Relaxed structures: P2/c ScTaO4(11-1) on P21/c TaON(111)

1 cell of ScTaO4(11-1) on 1 of TaON(111), with [101] along [1-10]; the film is strained by +3.3% and −2.9% in the plane and +0.1% along its normal. The learned potential PET-MAD placed the film on the substrate, for up to three pairs of terminations. DFT then relaxed up to 6 Å on each side of the interface, with the rest of the substrate held and the rest of the film rigid, and the same atoms of each slab alone.

The interface (28 N, 76 O, 12 Sc and 40 Ta atoms), relaxed in r2SCAN+rVV10:
156
Lattice="7.0629 0 0 -2.9811 6.5724 0 0 0 50.4" pbc="T T F"
O 5.91 1.252 7.078
N 3.018 1.913 7.279
O -1.968 6.114 7.405
N 1.325 5.186 7.5
Ta 2.74 0.034 7.993
Ta 3.065 6.147 8.027
Ta 1.749 3.251 8.229
Ta 4.819 2.42 8.255
O -0.311 3.184 8.643
N 3.544 4.091 8.57
N 4.56 0.675 9.117
O 1.756 1.409 9.302
O -0.534 5.623 9.738
N 3.713 6.269 9.96
O 1.592 3.898 10.181
N 4.868 2.898 10.351
Ta -0.428 3.874 10.719
Ta 3.491 4.359 10.699
Ta 1.394 0.411 11.006
Ta 5.268 0.871 11.009
N -0.013 1.858 11.353
O 3.285 0.847 11.535
N -1.863 5.051 11.761
O 2.423 5.738 12.018
O 3.019 3.359 12.449
N 0.247 4.057 12.688
O 5.137 1.705 12.954
N 1.363 0.686 13.109
Ta 3.158 1.655 13.503
Ta -0.031 2.146 13.455
Ta 1.988 4.742 13.748
Ta -1.202 5.234 13.7
N 0.593 6.202 14.093
O 3.882 5.183 14.249
N 1.71 2.832 14.514
O -1.063 3.529 14.754
O -0.46 1.133 15.19
N 3.831 1.831 15.429
O -1.323 6.051 15.695
N 1.966 5.033 15.85
Ta 3.761 6.001 16.244
Ta 0.572 6.493 16.196
Ta 2.382 3.008 16.441
Ta 5.572 2.516 16.489
N 4.178 3.976 16.834
O 0.404 2.958 16.99
N 5.294 0.606 17.256
O 2.521 1.304 17.495
O 0.144 5.479 17.931
N -2.629 6.177 18.17
O 2.261 3.826 18.436
N 5.55 2.807 18.591
Ta 4.156 4.267 18.937
Ta 0.282 3.775 18.985
Ta 2.093 0.29 19.23
Ta 5.966 0.782 19.182
N 0.699 1.75 19.575
O 3.988 0.732 19.731
N -1.166 4.952 19.997
O 3.124 5.65 20.236
O 3.735 3.258 20.676
N 0.954 3.956 20.907
O 5.844 1.588 21.172
N 2.078 0.583 21.333
Ta 3.864 1.556 21.726
Ta 0.676 2.041 21.666
Ta -0.494 5.128 21.929
Ta 2.691 4.642 21.97
N 1.3 6.085 22.336
O 4.581 5.093 22.483
N 2.408 2.745 22.73
O -0.385 3.402 22.949
O 0.262 1.026 23.39
N 4.525 1.737 23.641
O -0.623 5.922 23.921
N 2.697 4.933 24.098
Ta 1.296 6.399 24.436
Ta -2.602 5.91 24.459
Ta -0.75 2.428 24.715
Ta 3.098 2.919 24.651
N 4.904 3.844 25.104
O 1.08 2.869 25.204
N 6.035 0.564 25.449
O 3.144 1.172 25.635
O 0.831 5.456 26.19
O -1.937 5.968 26.387
O 3.056 3.578 26.699
O -0.822 2.819 26.959
Sc 1.089 3.669 27.251
Ta 4.787 4.166 27.252
Ta 2.871 0.26 27.377
Sc 6.598 0.749 27.515
O 1.477 1.528 27.711
O 4.504 0.81 28.073
O 3.639 5.473 28.349
O -0.544 5.156 28.354
O 4.473 3.324 29.104
O 1.59 3.649 29.271
O -0.338 1.421 29.598
O 2.647 0.865 30.053
Sc 4.685 1.509 30.096
Ta 3.338 4.718 30.146
Ta 1.209 2.1 30.399
Sc -0.085 5.347 30.447
O 1.918 5.954 30.449
O -2.203 5.441 30.98
O -0.063 3.5 31.278
O 2.865 3.271 31.402
O 5.089 1.56 32.097
O 0.848 1.413 32.269
O 0.08 6.043 32.535
Ta -0.448 2.818 33.082
Sc -1.998 6.093 33.058
O 2.991 5.635 33.173
O 5.161 4.007 33.349
Ta 4.518 0.251 33.44
Sc 3.085 3.548 33.464
O 1.009 3.599 33.987
O 3.225 1.658 34.255
O 6.052 1.506 34.424
O -1.738 6.289 35.105
O 1.083 6.142 35.276
O 3.297 4.2 35.543
Ta 2.769 0.974 36.089
Sc 1.219 4.25 36.065
O -0.855 3.791 36.18
O 1.314 2.163 36.356
Ta 4.754 4.98 36.447
Sc -0.761 1.705 36.471
O 4.226 1.756 36.994
O 3.461 6.386 37.262
O -0.776 6.235 37.432
O 1.478 4.445 38.112
O 4.326 4.311 38.28
O -0.569 2.323 38.528
Sc 4.397 2.393 38.989
O 2.36 1.904 39.129
Ta 2.989 5.671 39.098
O 4.531 0.289 39.412
Ta 0.897 3.097 39.42
Sc -0.528 6.406 39.557
O -2.643 6.451 40.088
O -0.32 4.51 40.297
O 2.513 4.321 40.414
O 4.727 2.605 40.977
O 0.617 2.413 41.218
O 2.668 0.479 41.621
Sc 0.442 0.547 42.07
Ta -0.678 3.828 42.194
Ta 4.23 1.384 42.294
Sc 2.76 4.386 42.443
O 2.568 6.457 42.395
O -2.186 5.009 42.563
O 0.799 4.468 43.045
O 6.05 2.215 43.141
O 3.268 2.57 43.331

The strained slab of P2/c ScTaO4(11-1) alone (48 O, 12 Sc and 12 Ta atoms), relaxed in r2SCAN+rVV10:
72
Lattice="7.0629 0 0 -2.9811 6.5724 0 0 0 30.24" pbc="T T F"
O 1.066 5.2 6.564
O -1.673 5.494 6.7
O 3.512 3.283 6.848
O -0.578 2.764 7.348
Sc 1.549 3.374 7.423
O 1.703 1.293 7.483
Ta 0.063 6.375 7.575
Ta 4.977 3.948 7.699
Sc -0.27 0.702 7.853
O 4.604 0.717 8.276
O 3.712 5.372 8.66
O -0.421 5.173 8.909
O 1.802 3.448 9.456
O 4.618 3.26 9.601
O -0.135 1.332 9.819
Sc 4.816 1.369 10.343
O 2.741 0.915 10.469
Ta 3.396 4.672 10.456
O 1.939 5.869 10.75
Ta 1.311 2.119 10.795
Sc -0.108 5.396 10.899
O -2.207 5.453 11.355
O -0.027 3.484 11.602
O 2.794 3.326 11.782
O 5.093 1.555 12.452
O 0.851 1.409 12.624
O 0.084 6.039 12.89
Ta -0.444 2.813 13.436
Sc -1.994 6.088 13.412
O 2.995 5.63 13.527
O 5.164 4.002 13.704
Ta 4.522 0.246 13.794
Sc 3.088 3.544 13.818
O 1.013 3.594 14.342
O 3.229 1.653 14.609
O 6.055 1.501 14.779
O -1.735 6.284 15.459
O 1.087 6.138 15.631
O 3.301 4.195 15.897
Ta 2.773 0.97 16.443
Sc 1.223 4.245 16.419
O -0.851 3.786 16.535
O 1.318 2.159 16.711
Sc -0.758 1.7 16.826
Ta 4.758 4.975 16.802
O 4.23 1.751 17.349
O 3.464 6.382 17.616
O -0.772 6.23 17.786
O 1.482 4.441 18.467
O 4.33 4.306 18.634
O -0.565 2.318 18.882
Sc 4.4 2.388 19.343
O 2.363 1.899 19.483
Ta 2.992 5.666 19.452
O 4.534 0.284 19.767
Ta 0.9 3.093 19.774
Sc -0.525 6.401 19.911
O -2.639 6.447 20.443
O -0.317 4.505 20.652
O 2.517 4.317 20.769
O 4.731 2.6 21.332
O 0.62 2.408 21.572
O 2.672 0.475 21.975
Sc 0.446 0.542 22.425
Ta -0.674 3.823 22.548
Ta 4.233 1.379 22.649
O 2.572 6.452 22.749
Sc 2.763 4.382 22.798
O -2.182 5.004 22.918
O 0.803 4.463 23.399
O 6.054 2.21 23.495
O 3.272 2.565 23.686
